Trigonal Sb2NaTe4 from first principles

This crystal was modelled from Nb2AgTe4 (P3m1; itself a constructed crystal) by replacing Nb by Sb, then replacing Ag by Na.

Method
We optimised the atoms and lattice with plane-wave r2SCAN+rVV10 in VASP, keeping the symmetry. We then ran the hybrid HSE06 (VASP) on the result.

Computing times, on virtual CPUs of a shared Intel Xeon server
Method | k-points | One run
r2SCAN+rVV10 (VASP) | 11×11×3 | 4.6 min on 16 CPUs
r2SCAN (VASP) | 11×11×3 | 14 min on 2 CPUs
OFR2 (VASP) | 11×11×3 | 35 min on 2 CPUs
HSE06 (VASP) | 10×10×2 | 9.4 min on 16 CPUs
One run is the wall time to compute the 7-atom cell from scratch, at fixed geometry with those k-points, plus any analysis of its bands, orbitals and charges, which differs between methods. HSE06 (VASP) takes its exact exchange from every second k-point along each axis.

A machine-learned potential finds that this structure, once disturbed, distorts and gains at least 134 meV per atom. HSE06 tends to make a metal's bands too wide and its moments too large, so a GGA is often nearer to measurement. The density of states is a broadened average over interpolated bands, and can be 20% or more from the value at the Fermi level itself.

Structure
The crystal is trigonal (P3m1). Its primitive cell in fractional coordinates:
a, b, c = 4.077, 4.077, 16.104 Å; α, β, γ = 90°, 90°, 120°
Sb 0 0 0.263
Sb 0.3333 0.6667 0.6936
Na 0 0 0.007
Te 0 0 0.5736
Te 0 0 0.8201
Te 0.3333 0.6667 0.1305
Te 0.3333 0.6667 0.3801

Properties
Formation energy (eV/atom): r2SCAN+rVV10 gives −0.128
Volume per atom (Å³): r2SCAN+rVV10 gives 33.12
Density of states at E_F (states/eV per atom): r2SCAN+rVV10 gives 0.45, HSE06 gives 0.35

It has no band gap in r2SCAN+rVV10, and the states at the Fermi level are mainly Te p. It has none in HSE06 either.